Relaxed surfaces of BaUO4 (Pbcm)

Miller indices refer to the conventional cell with roughly a = 5.8 Å, b = 8.2 Å, c = 8.3 Å. A slab's termination, or an adsorbate's site, needn't be the most stable one. Unless it was free, the lattice is the bulk crystal's, which may come from another functional.

A (102) slab (16 Ba, 64 O and 16 U atoms), relaxed in r2SCAN:
96
Lattice="8.1459 0 0 0 14.2258 0 0 0 28.7963" pbc="T T F"
O 0.575 6.01 8.036
O 3.498 13.123 8.036
O 8.11 3.038 8.31
O 4.109 10.151 8.31
O 3.505 6.621 8.924
O 0.568 13.734 8.924
O 5.927 5.517 9.012
O 6.292 12.63 9.012
Ba 2.47 1.274 9.341
O 4.622 2.98 9.325
U 8.124 4.765 9.299
Ba 1.603 8.387 9.341
O 7.597 10.093 9.325
U 4.095 11.878 9.299
U 4.057 4.843 9.351
U 0.016 11.956 9.351
Ba 6.661 1.248 9.49
Ba 5.558 8.361 9.49
O 2.185 4.115 9.817
O 1.888 11.228 9.817
O 0.257 6.491 10.702
O 3.816 13.604 10.702
O 7.501 3.715 10.815
O 4.717 10.828 10.815
O 0.66 1.108 11.292
O 3.413 8.221 11.292
O 4.235 5.308 11.496
O 7.984 12.421 11.496
O 3.522 1.81 12.101
O 0.551 8.923 12.101
O 6.159 0.746 12.183
O 6.06 7.859 12.183
Ba 1.609 3.722 12.617
Ba 2.464 10.835 12.617
U 0.015 0.021 12.728
U 4.093 0.075 12.706
U 4.058 7.134 12.728
U 8.126 7.188 12.706
Ba 5.73 3.527 12.842
Ba 6.489 10.64 12.842
O 2.033 6.479 13.245
O 2.04 13.592 13.245
O 7.533 5.47 13.274
O 4.686 12.583 13.274
O 0.24 1.784 14.029
O 3.833 8.897 14.029
O 4.697 6.107 14.195
O 7.522 13.22 14.195
O 3.449 3.523 14.601
O 0.624 10.635 14.601
O 4.313 0.732 14.767
O 7.906 7.845 14.767
O 0.613 4.16 15.522
O 3.46 11.273 15.522
O 6.113 3.151 15.552
O 6.106 10.263 15.552
Ba 2.416 6.102 15.955
Ba 1.657 13.215 15.955
U 0.02 2.441 16.09
U 4.088 2.496 16.068
U 4.053 9.554 16.09
U 8.131 9.609 16.068
Ba 6.537 5.907 16.179
Ba 5.682 13.02 16.179
O 2.086 1.77 16.614
O 1.987 8.883 16.614
O 7.595 0.707 16.696
O 4.624 7.819 16.696
O 3.911 4.322 17.3
O 0.162 11.435 17.3
O 4.733 1.409 17.504
O 7.486 8.522 17.504
O 0.644 5.915 17.981
O 3.429 13.028 17.981
O 7.889 3.138 18.095
O 4.33 10.251 18.095
O 5.961 5.515 18.979
O 6.258 12.628 18.979
Ba 2.588 1.269 19.306
Ba 1.485 8.382 19.306
U 4.089 4.787 19.445
U 8.13 11.9 19.445
Ba 6.543 1.243 19.455
U 0.022 4.865 19.497
O 3.524 6.65 19.472
Ba 5.676 8.356 19.455
U 4.051 11.978 19.497
O 0.549 13.763 19.472
O 2.219 4.113 19.784
O 1.854 11.226 19.784
O 4.641 3.009 19.872
O 7.578 10.121 19.872
O 0.036 6.591 20.486
O 4.037 13.704 20.486
O 7.571 3.619 20.761
O 4.648 10.732 20.761

A (120) slab (16 Ba, 64 O and 16 U atoms), relaxed in r2SCAN:
96
Lattice="8.2492 0 0 0 14.1661 0 0 0 28.7664" pbc="T T F"
O 0.53 1.179 8.075
O 3.594 1.179 8.075
O 4.218 4.231 8.414
O 8.156 4.231 8.414
Ba 2.062 5.614 8.818
O 4.605 7.767 8.799
O 7.769 7.767 8.799
O 2.062 8.945 9.097
O 6.187 1.693 9.169
U 4.14 9.473 9.322
U 8.234 9.473 9.322
O 6.187 10.179 9.258
Ba 2.062 13.594 9.26
U 4.156 2.423 9.392
U 8.218 2.423 9.392
O 0.493 11.269 9.548
O 3.632 11.269 9.548
Ba 6.187 5.526 9.591
O 2.062 2.986 9.895
Ba 6.187 13.264 9.874
O 0.099 0.472 10.688
O 4.026 0.472 10.688
O 4.666 3.453 10.968
O 7.708 3.453 10.968
O 0.607 6.185 11.154
O 3.518 6.185 11.154
O 4.18 9.129 11.428
O 8.194 9.129 11.428
O 6.187 6.76 12.069
O 4.683 12.409 12.193
O 7.691 12.409 12.193
Ba 2.062 10.814 12.335
Ba 2.062 3.868 12.361
U 0.006 7.174 12.635
U 4.119 7.174 12.635
O 2.062 13.421 12.592
U 0.012 14.16 12.78
U 4.112 14.16 12.78
O 6.187 0.669 12.852
Ba 6.187 3.386 13.072
Ba 6.187 10.388 13.058
O 2.062 7.76 13.168
O 0.583 1.739 13.276
O 3.541 1.739 13.276
O 0.079 5.343 13.824
O 4.046 5.343 13.824
O 4.694 8.193 14.138
O 7.68 8.193 14.138
O 0.569 10.828 14.629
O 3.556 10.828 14.629
O 4.203 13.678 14.943
O 8.17 13.678 14.943
O 4.708 3.116 15.491
O 7.666 3.116 15.491
O 6.187 11.261 15.598
Ba 2.062 1.469 15.695
Ba 2.062 8.633 15.708
O 2.062 4.185 15.915
U 4.137 4.861 15.986
U 8.237 4.861 15.986
U 4.131 11.847 16.131
U 8.243 11.847 16.131
O 6.187 5.6 16.175
Ba 6.187 0.986 16.406
Ba 6.187 8.207 16.431
O 0.559 6.612 16.573
O 3.566 6.612 16.573
O 2.062 12.26 16.697
O 0.056 9.892 17.338
O 4.069 9.892 17.338
O 4.732 12.835 17.613
O 7.642 12.835 17.613
O 0.541 1.402 17.799
O 3.583 1.402 17.799
O 4.224 4.383 18.079
O 8.15 4.383 18.079
O 6.187 1.868 18.872
Ba 2.062 5.757 18.893
O 4.618 7.752 19.218
O 7.756 7.752 19.218
Ba 2.062 13.494 19.175
U 0.031 2.432 19.375
U 4.093 2.432 19.375
U 0.016 9.548 19.445
U 4.109 9.548 19.445
Ba 6.187 5.427 19.506
O 2.062 8.842 19.508
O 2.062 3.161 19.598
O 6.187 10.076 19.67
Ba 6.187 13.407 19.948
O 0.48 11.254 19.967
O 3.644 11.254 19.967
O 0.094 0.624 20.353
O 4.031 0.624 20.353
O 4.655 3.676 20.691
O 7.719 3.676 20.691

A (101) slab (12 Ba, 48 O and 12 U atoms), relaxed in r2SCAN:
72
Lattice="8.1459 0 0 0 10.0812 0 0 0 31.1075" pbc="T T F"
O 0.635 3.942 8.054
O 3.52 4.847 8.606
Ba 1.555 6.394 8.625
O 5.972 3.581 9.023
O 0.075 1.194 9.355
U 4.091 3.365 9.636
U 8.121 3.19 9.652
O 4.552 1.562 10.247
O 2.174 2.877 10.348
O 3.405 7.428 10.27
O 0.304 5.261 10.464
O 0.531 8.103 10.705
Ba 2.355 0.12 10.791
Ba 6.566 0.004 10.998
O 7.443 2.757 11.412
O 6.12 7.318 11.438
O 4.245 4.612 11.457
U 4.079 6.775 11.943
U 8.116 6.761 12.003
O 0.621 0.562 12.648
O 3.844 8.87 12.623
O 2.022 6.341 12.669
Ba 1.619 3.548 13.043
O 3.482 1.531 13.239
O 7.533 5.361 13.173
Ba 5.709 3.411 13.345
O 6.128 0.582 13.653
O 4.66 6.277 13.687
O 7.95 8.101 13.742
U 4.082 0.088 14.344
U 0.003 0.085 14.39
O 0.233 2.172 15.006
O 3.451 3.984 14.995
O 2.04 9.671 15.074
O 4.702 8.719 15.403
Ba 2.483 6.884 15.455
O 0.629 4.914 15.704
Ba 6.556 6.749 15.653
O 6.113 3.962 16.033
O 4.306 1.38 16.101
O 7.524 9.649 16.112
U 4.076 3.466 16.718
U 0.009 3.464 16.764
O 3.877 5.532 17.366
O 0.587 7.356 17.421
O 2.055 2.97 17.454
Ba 1.636 0.141 17.762
O 7.555 2.02 17.868
O 3.46 8.271 17.935
Ba 5.692 0.003 18.064
O 6.095 7.291 18.438
O 4.694 2.989 18.46
O 7.917 4.762 18.485
U 4.043 6.872 19.104
U 0.006 6.858 19.165
O 3.37 0.794 19.696
O 2.047 6.314 19.67
O 0.172 9.021 19.65
Ba 2.493 3.548 20.11
Ba 6.428 3.432 20.317
O 4.604 5.53 20.402
O 4.377 8.371 20.644
O 6.247 0.675 20.759
O 7.478 6.205 20.837
O 0.479 1.99 20.86
U 0.018 0.186 21.471
U 4.048 0.361 21.456
O 4.148 2.358 21.752
O 1.899 10.052 22.085
Ba 5.628 7.239 22.482
O 7.593 8.786 22.502
O 4.708 9.691 23.053

A (010) slab (8 Ba, 32 O and 8 U atoms), relaxed in r2SCAN with the first 21 atoms held:
48
Lattice="5.7949 0 0 0 8.2492 0 0 0 31.1085" pbc="T T F"
O 0.868 0 12.41
O 0.868 4.125 12.41
Ba 2.78 2.062 12.847
O 4.089 4.7 13.831
O 4.089 7.674 13.831
O 5.097 2.062 14.227
U 0 0 14.447
U 0 4.125 14.447
O 0.698 6.187 14.667
O 1.706 0.575 15.063
O 1.706 3.55 15.063
Ba 3.015 6.187 16.046
O 4.927 0 16.483
O 4.927 4.125 16.483
Ba 3.015 2.062 16.92
O 1.706 4.7 17.904
O 1.706 7.674 17.904
O 0.698 2.062 18.3
U 0 0 18.52
U 0 4.125 18.52
O 5.097 6.187 18.739
Ba 3.451 6.187 8.289
O 4.84 0.088 8.534
O 4.84 4.036 8.534
Ba 3.069 2.062 9.022
O 1.732 4.663 9.631
O 1.732 7.711 9.631
O 0.739 2.062 10.176
U 5.794 0.016 10.359
U 5.794 4.109 10.359
O 4.989 6.187 10.446
O 4.091 0.601 11.075
O 4.091 3.524 11.075
Ba 2.771 6.187 12.017
O 4.102 0.589 19.142
O 4.102 3.536 19.142
Ba 2.777 6.187 20.188
O 0.906 4.132 20.559
O 0.906 8.242 20.559
Ba 2.822 2.062 21.099
O 4.121 4.581 21.904
O 4.121 7.793 21.904
O 5.201 2.062 22.346
U 0.015 4.14 22.534
U 0.015 8.234 22.534
O 0.56 6.187 22.732
O 1.606 0.549 23.22
O 1.606 3.575 23.22

A (100) slab (8 Ba, 32 O and 8 U atoms), relaxed in r2SCAN:
48
Lattice="8.1459 0 0 0 8.2492 0 0 0 27.6239" pbc="T T F"
Ba 1.665 2.062 8.406
Ba 2.408 6.187 8.406
O 3.458 0.36 9.106
O 3.458 3.764 9.106
O 0.615 4.485 9.106
O 0.615 7.889 9.106
O 6.109 0 10.255
O 6.109 4.125 10.255
O 0.332 2.062 10.445
O 3.741 6.187 10.445
U 4.114 0.023 10.932
U 4.114 4.102 10.932
U 8.105 4.148 10.932
U 8.105 8.226 10.932
O 2.036 0 11.698
O 4.177 2.062 11.658
O 2.036 4.125 11.698
O 8.042 6.187 11.658
O 7.53 0.528 12.669
O 7.53 3.596 12.669
O 4.688 4.653 12.669
O 4.688 7.721 12.669
Ba 1.605 2.062 13.644
Ba 2.468 6.187 13.644
Ba 5.678 2.062 13.98
Ba 6.541 6.187 13.98
O 3.457 0.528 14.955
O 3.457 3.596 14.955
O 0.616 4.653 14.955
O 0.616 7.721 14.955
O 6.109 0 15.926
O 6.109 4.125 15.926
O 0.104 2.062 15.965
O 3.969 6.187 15.965
U 0.041 0.023 16.692
U 0.041 4.102 16.692
U 4.032 4.148 16.692
U 4.032 8.226 16.692
O 4.405 2.062 17.179
O 7.814 6.187 17.179
O 2.036 0 17.369
O 2.036 4.125 17.369
O 7.531 0.36 18.518
O 7.531 3.764 18.518
O 4.688 4.485 18.518
O 4.688 7.889 18.518
Ba 5.738 2.062 19.218
Ba 6.481 6.187 19.218

A (122) slab (16 Ba, 64 O and 16 U atoms), relaxed in r2SCAN:
96
Lattice="11.5934 0 0 5.7236 12.9583 0 0 0 26.8294" pbc="T T F"
O 6.191 9.266 8.08
Ba 12.074 1.107 8.178
O 12.946 3.747 8.394
Ba 8.264 7.597 8.62
O 9.68 2.392 8.748
O 9.809 5.331 8.657
O 10.688 8.802 8.654
O 16.175 11.948 8.718
O 7.36 11.824 8.968
O 2.87 1.84 9.442
U 8.746 3.91 9.485
O 3.029 5.645 9.507
U 11.545 10.221 9.497
U 5.848 10.512 9.501
U 2.892 3.754 9.557
O 7.407 5.361 9.761
O 12.473 11.702 10.049
Ba 11.901 6.22 10.298
O 7.541 2.547 10.447
O 12.726 8.953 10.508
O 7.389 9.095 10.499
Ba 9.187 0.211 10.587
O 4.338 9 10.588
O 11.681 1.51 10.729
O 4.536 3.845 10.938
O 10.166 10.484 10.988
Ba 5.403 6.453 11.164
O 9.483 7.469 11.195
O 5.738 11.549 11.176
Ba 8.358 12.78 11.168
O 10.118 4.029 11.257
O 13.104 3.992 11.349
O 5.154 0.965 11.462
U 5.924 2.566 12.07
O 14.525 7.133 12.08
U 8.695 8.987 12.103
U 14.514 9.048 12.06
O 14.448 10.967 12.092
U 11.611 2.689 12.218
O 6.713 4.161 12.757
O 7.962 10.537 12.94
O 10.214 1.229 13.106
O 1.679 1.504 13.102
O 11.741 6.576 13.065
O 7.257 7.613 13.071
Ba 11.966 11.781 13.108
O 7.217 1.29 13.223
Ba 9.065 5.45 13.248
Ba 2.674 4.913 13.582
O 4.522 9.073 13.606
O 10.061 8.859 13.728
O 13.118 9.135 13.723
Ba 5.497 11.54 13.721
O 4.483 2.75 13.759
O 11.592 3.788 13.765
O 9.501 12.785 13.89
O 5.026 6.202 14.072
U 11.721 7.674 14.611
U 3.045 1.376 14.726
O 8.807 3.23 14.749
O 14.608 12.354 14.738
U 8.819 1.315 14.77
U 5.815 7.797 14.759
O 6.585 9.398 15.368
O 10.229 6.371 15.48
O 2.256 2.894 15.634
O 13.215 6.335 15.573
Ba 6.337 3.91 15.666
Ba 9.105 10.542 15.661
O 11.725 11.773 15.653
O 7.297 12.838 15.841
O 7.203 6.518 15.891
O 11.652 8.853 16.101
O 7.402 1.363 16.242
Ba 14.146 10.152 16.242
O 4.351 1.268 16.33
O 10.607 1.41 16.321
O 4.199 7.816 16.383
Ba 11.432 4.143 16.531
O 16.584 11.619 16.78
O 4.332 5.002 17.069
U 0.195 0.142 17.332
O 8.71 4.718 17.322
U 2.993 6.453 17.344
U 8.847 6.609 17.272
U 11.615 12.81 17.328
O 8.869 8.523 17.388
O 10.103 11.497 17.861
O 13.653 7.971 18.082
O 12.881 11.373 18.111
O 1.051 1.562 18.176
Ba 3.476 2.766 18.209
O 13.524 5.032 18.173
O 10.386 6.616 18.435
O 5.549 1.097 18.75
Ba 11.259 9.256 18.651

A (121) slab (16 Ba, 64 O and 16 U atoms), relaxed in r2SCAN with the first 42 atoms held:
96
Lattice="10.0812 0 0 3.4192 12.5018 0 0 0 29.3675" pbc="T T F"
O 3.918 2.675 12.119
O 1.968 4.947 12.198
O 4.706 5.73 12.348
O 4.914 11.38 12.355
U 0.044 0.088 12.582
U 6.794 6.339 12.582
O 8.674 1.297 12.809
O 8.883 6.948 12.815
O 11.62 7.73 12.965
O 9.671 10.003 13.045
O 3.929 0.175 13.469
O 1.33 1.564 13.56
Ba 6.884 10.006 13.623
Ba 10.08 3.9 13.748
O 7.293 4.473 13.664
U 3.419 1.886 14.127
U 10.169 8.137 14.127
O 3.973 9.028 14.079
O 6.284 7.247 14.174
Ba 10.259 12.374 14.505
Ba 3.374 6.269 14.63
O 13.046 11.802 14.589
O 5.508 2.209 14.694
O 2.909 3.597 14.784
O 10.668 6.272 15.209
O 8.718 8.544 15.288
O 8.245 2.475 15.444
O 11.456 9.327 15.438
U 6.794 3.685 15.671
U 3.463 9.936 15.671
O 5.343 4.895 15.899
O 5.552 10.545 15.905
O 2.92 1.098 16.134
O 8.289 11.327 16.055
O 10.68 3.773 16.559
O 8.081 5.161 16.649
Ba 10.215 1.101 16.713
Ba 6.749 7.497 16.838
O 3.962 8.07 16.754
O 7.304 0.123 17.169
U 10.169 5.483 17.216
U 6.838 11.734 17.216
O 0.821 1.468 8.067
O 8.665 7.807 8.976
O 8.338 1.836 9.309
O 5.406 9.035 9.304
U 10.166 2.512 9.393
U 7.08 8.355 9.686
O 2.037 3.211 9.821
O 4.933 4.035 9.946
O 2.87 6.334 10.124
O 8.116 10.159 10.347
O 10.821 9.046 10.443
Ba 3.196 0.643 10.601
Ba 10.398 6.333 10.624
O 7.25 6.127 10.685
O 0.689 0.906 10.809
O 9.464 3.762 10.799
U 3.421 4.544 10.967
U 10.138 10.688 11.009
Ba 6.913 2.736 11.205
Ba 3.474 8.693 11.309
O 9.519 12.439 11.348
O 6.34 8.316 11.642
O 12.061 11.102 11.63
O 2.996 10.858 17.274
Ba 3.505 3.541 17.504
O 2.146 5.835 17.615
O 6.295 2.907 17.668
Ba 10.148 9.981 17.76
O 9.645 7.206 17.898
O 7.332 9.844 18.28
O 5.396 12.204 18.432
O 4.71 0.285 18.533
O 4.848 5.95 18.605
U 6.833 1.029 18.805
U 3.408 7.275 18.786
O 8.989 1.799 18.974
O 12.078 8.646 19.093
O 9.784 4.757 19.297
O 1.889 2.703 19.399
Ba 7.003 4.586 19.645
O 4.899 8.75 19.741
O 10.86 11.855 19.703
O 7.373 7.232 19.925
Ba 3.391 11.173 19.938
O 6.057 2.007 20.29
U 10.269 2.861 20.346
U 6.843 9.105 20.316
O 2.662 6.452 20.391
Ba 10.21 7.234 20.502
Ba 3.369 0.775 20.655
O 8.684 9.343 20.87
O 6.186 10.802 21.031
O 0.739 1.16 21.214
O 8.821 3.386 21.42

A (113) slab (20 Ba, 80 O and 20 U atoms), relaxed in r2SCAN with the first 48 atoms held:
120
Lattice="9.9968 0 0 0.0805 16.3927 0 0 0 28.8747" pbc="T T F"
O 1.156 4.596 12.176
Ba 2.875 0.225 12.335
U 3.319 4.187 12.414
U 3.359 12.383 12.414
Ba 3.763 8.148 12.494
O 5.481 3.778 12.652
O 9.413 6.883 13.23
O 7.165 12.142 13.22
O 0.447 1.327 13.414
O 4.515 10.752 13.364
O 1.868 11.78 13.431
Ba 6.41 14.742 13.427
O 9.812 14.859 13.359
O 5.147 0.964 13.625
U 6.638 2.146 13.602
O 8.128 3.328 13.579
U 6.678 10.343 13.602
O 2.832 2.966 13.79
O 3.544 5.826 13.846
Ba 6.946 5.943 13.778
O 1.491 8.906 13.774
O 8.84 9.934 13.841
O 6.191 8.544 13.985
O 3.943 13.802 13.974
O 7.794 0.515 14.552
Ba 9.593 12.537 14.711
U 9.957 0.106 14.79
U 9.997 8.302 14.79
Ba 0.404 4.068 14.87
O 2.203 16.09 15.029
O 6.054 2.803 15.607
O 3.806 8.061 15.596
O 1.156 6.671 15.74
O 6.453 10.779 15.735
O 8.506 7.699 15.807
Ba 3.051 10.662 15.803
O 7.165 13.639 15.791
U 3.319 6.262 15.979
O 1.868 13.277 16.002
U 3.359 14.459 15.979
O 4.85 15.641 15.955
O 8.128 4.825 16.15
O 0.185 1.745 16.222
Ba 3.587 1.863 16.154
O 5.481 5.853 16.217
O 9.55 15.278 16.166
O 2.832 4.463 16.361
O 0.584 9.722 16.351
O 3.733 4.089 8.447
O 2.341 12.204 8.434
O 6.217 15.313 8.566
O 6.311 6.86 8.682
O 1.902 9.385 8.678
U 3.4 2.312 8.813
O 4.902 11.821 8.821
O 2.924 0.534 8.885
Ba 2.811 6.856 8.906
O 7.34 9.78 8.865
U 3.366 10.616 8.851
Ba 3.894 14.273 9.093
O 8.195 1.009 9.166
O 5.33 2.027 9.164
O 0.709 5.485 9.485
O 4.443 8.975 9.57
U 6.689 0.192 9.949
U 6.708 8.355 9.937
Ba 6.234 4.7 9.962
Ba 7.072 12.16 10.167
O 8.835 7.829 10.452
O 2.878 2.563 10.818
O 8.05 14.809 10.907
O 0.59 16.252 10.923
O 3.783 5.396 11.041
O 2.814 10.937 10.992
O 5.223 15.943 10.965
Ba 9.609 2.477 11.121
O 1.56 7.505 11.131
O 8.469 4.914 11.168
U 9.995 6.217 11.181
U 10.061 14.468 11.215
O 6.099 7.104 11.337
Ba 0.333 9.9 11.267
O 9.632 12.614 11.293
O 4.855 13.049 11.42
O 2.145 14.081 11.4
O 6.837 9.941 11.506
O 7.241 1.418 11.656
Ba 6.196 8.474 16.999
O 4.457 12.853 17.015
U 6.621 4.223 17.215
U 6.708 12.452 17.218
Ba 7.033 16.302 17.335
O 8.955 11.842 17.404
O 2.539 15.26 17.796
O 7.981 2.533 18.089
O 5.049 3.559 18.14
Ba 9.5 6.482 18.054
O 3.214 6.672 18.125
O 8.451 9.066 18.299
O 3.806 9.456 18.288
U 9.919 10.262 18.337
U 9.926 2.086 18.391
O 0.463 3.965 18.379
O 7.299 13.941 18.425
Ba 0.191 14.134 18.442
O 7.132 5.62 18.535
O 6.239 11.236 18.609
O 9.344 0.315 18.681
O 4.583 0.53 18.715
O 1.339 11.514 18.712
O 1.925 1.724 18.935
O 0.964 8.635 19.067
Ba 2.961 4.361 19.3
U 3.095 8.218 19.626
Ba 3.908 11.964 19.63
U 3.201 16.146 19.631
O 4.135 14.528 20.177
O 1.613 15.512 20.382
O 2.666 6.72 20.715
O 3.271 9.644 20.89
